Relaxed crystal structures

GdNb2O6 (P-1), relaxed in r2SCAN+rVV10:
{"group": "P-1", "cell": {"a": 5.413, "b": 6.811, "c": 7.686, "alpha": 73.81, "beta": 69.73, "gamma": 69.86}, "sites": [["Gd", "2i", 0.0189, 0.0208, 0.2295], ["Nb", "2i", 0.2544, 0.3664, 0.348], ["Nb", "2i", 0.2784, 0.382, 0.8366], ["O", "2i", 0.1382, 0.3854, 0.1223], ["O", "2i", 0.1664, 0.4356, 0.5975], ["O", "2i", 0.1932, 0.1099, 0.9079], ["O", "2i", 0.1995, 0.0994, 0.4429], ["O", "2i", 0.3392, 0.6897, 0.2305], ["O", "2i", 0.3648, 0.6948, 0.7447]]}

GdV2O4 (I41/amd), relaxed in r2SCAN+rVV10:
{"group": "I4_1/amd", "origin": 2, "cell": {"a": 6.792, "c": 6.865}, "sites": [["Gd", "4a", 0, 0.75, 0.125], ["V", "8d", 0, 0, 0.5], ["O", "16h", 0, 0.0685, 0.2101]]}

GdV2O4 (Pnma), relaxed in r2SCAN+rVV10:
{"group": "Pnma", "cell": {"a": 9.211, "b": 3.077, "c": 10.684}, "sites": [["Gd", "4c", 0.7542, 0.25, 0.6566], ["V", "4c", 0.435, 0.25, 0.6136], ["V", "4c", 0.4188, 0.25, 0.1026], ["O", "4c", 0.2113, 0.25, 0.1726], ["O", "4c", 0.1232, 0.25, 0.4722], ["O", "4c", 0.5218, 0.25, 0.7853], ["O", "4c", 0.4136, 0.25, 0.4219]]}
